Relaxed crystal structures

K4W2O6S2·3H2O (C2/c), relaxed in r2SCAN+rVV10:
{"group": "C2/c", "cell": {"a": 9.816, "b": 8.309, "c": 18.217, "beta": 99.22}, "sites": [["K", "8f", 0.0706, 0.1909, 0.0616], ["K", "8f", 0.2053, 0.0167, 0.7867], ["W", "8f", 0.073, 0.3862, 0.8792], ["O", "4e", 0, 0.2043, 0.25], ["O", "8f", 0.0239, 0.4382, 0.1496], ["O", "8f", 0.1619, 0.412, 0.9708], ["O", "8f", 0.1916, 0.1167, 0.4292], ["O", "8f", 0.1983, 0.3466, 0.8224], ["H", "8f", 0.0063, 0.2797, 0.2093], ["H", "8f", 0.2423, 0.3001, 0.5785], ["H", "8f", 0.2446, 0.0458, 0.4664], ["S", "8f", 0.0664, 0.1723, 0.6238]]}

KF·2H2O (Pmc21), relaxed in r2SCAN+rVV10:
{"group": "Pmc2_1", "cell": {"a": 4.054, "b": 5.1, "c": 8.653}, "sites": [["K", "2a", 0, 0.6094, 0], ["F", "2b", 0.5, 0.9028, 0.893], ["O", "2b", 0.5, 0.2933, 0.1048], ["O", "2a", 0, 0.199, 0.7903], ["H", "2b", 0.5, 0.138, 1.0385], ["H", "2b", 0.5, 0.2261, 0.2106], ["H", "4c", 0.1905, 0.0945, 0.8228]]}

KBF2(OH)2 (Fdd2), relaxed in r2SCAN+rVV10:
{"group": "Fdd2", "cell": {"a": 9.881, "b": 10.868, "c": 6.595}, "sites": [["K", "8a", 0, 0, 0.5], ["B", "8a", 0, 0, 0.0091], ["O", "16b", 0.114, -0.0441, 0.1233], ["F", "16b", 0.0453, 0.0984, -0.1239], ["H", "16b", 0.1779, 0.0228, 0.1385]]}

KBF2(OH)2 (C2/c), relaxed in r2SCAN+rVV10:
{"group": "C2/c", "cell": {"a": 5.102, "b": 14.266, "c": 4.863, "beta": 98.35}, "sites": [["K", "4e", 0, 0.3395, 0.25], ["B", "4e", 0, 0.1067, 0.25], ["O", "8f", 0.2369, 0.0524, 0.3324], ["F", "8f", -0.0312, 0.1678, 0.4775], ["H", "8f", 0.2643, 0.016, 0.1691]]}

KHPO3F (P21/c), relaxed in r2SCAN+rVV10:
{"group": "P2_1/c", "cell": {"a": 7.297, "b": 7.103, "c": 7.264, "beta": 102.78}, "sites": [["K", "4e", 0.1832, 0.1452, 0.1751], ["P", "4e", 0.746, 0.1471, 0.3324], ["O", "4e", 0.5663, 0.2609, 0.23], ["O", "4e", 0.9191, 0.2639, 0.3679], ["F", "4e", 0.7672, 0.0002, 0.1714], ["O", "4e", 0.6966, 0.0321, 0.4862], ["H", "4e", 0.5937, 0.3453, 0.1284]]}

KSO3F·H2O (Cc), relaxed in r2SCAN+rVV10:
{"group": "Cc", "cell": {"a": 9.494, "b": 7.276, "c": 9.27, "beta": 133.46}, "sites": [["K", "4a", 0, 0.5984, 0], ["S", "4a", -0.0355, 0.0793, 0.1307], ["O", "4a", 0.0942, -0.0767, 0.2204], ["F", "4a", -0.2342, -0.0061, -0.0728], ["O", "4a", 0.0113, 0.2219, 0.0608], ["O", "4a", -0.0959, 0.1409, 0.229], ["O", "4a", -0.1282, 0.6203, 0.186], ["H", "4a", -0.0531, 0.7287, 0.2613], ["H", "4a", -0.2578, 0.6493, 0.1285]]}

KBF2(OH)2 (P212121), relaxed in r2SCAN+rVV10:
{"group": "P2_12_12_1", "cell": {"a": 7.332, "b": 7.248, "c": 6.621}, "sites": [["K", "4a", 0.0217, 0.2635, 0.6268], ["B", "4a", 0.0379, 0.2636, 0.1266], ["O", "4a", 0.1786, 0.3356, 0.2537], ["F", "4a", -0.124, 0.2149, 0.2424], ["O", "4a", 0.091, 0.1053, 0.0129], ["F", "4a", -0.0286, 0.4104, -0.0072], ["H", "4a", 0.1564, 0.4658, 0.2766], ["H", "4a", 0.2225, 0.1023, 0.0015]]}

KBF2(OH)2 (Cc), relaxed in r2SCAN+rVV10:
{"group": "Cc", "cell": {"a": 6.609, "b": 10.725, "c": 6.037, "beta": 123.45}, "sites": [["K", "4a", 0.5, 0.1237, 0], ["B", "4a", 0.0151, 0.1195, 0.0274], ["O", "4a", 0.2523, 0.0853, 0.243], ["O", "4a", -0.1542, 0.019, -0.0784], ["F", "4a", 0.0203, 0.1734, -0.1918], ["F", "4a", -0.0747, 0.2226, 0.1101], ["H", "4a", 0.3255, 0.1536, 0.3679], ["H", "4a", -0.1047, -0.0419, 0.061]]}
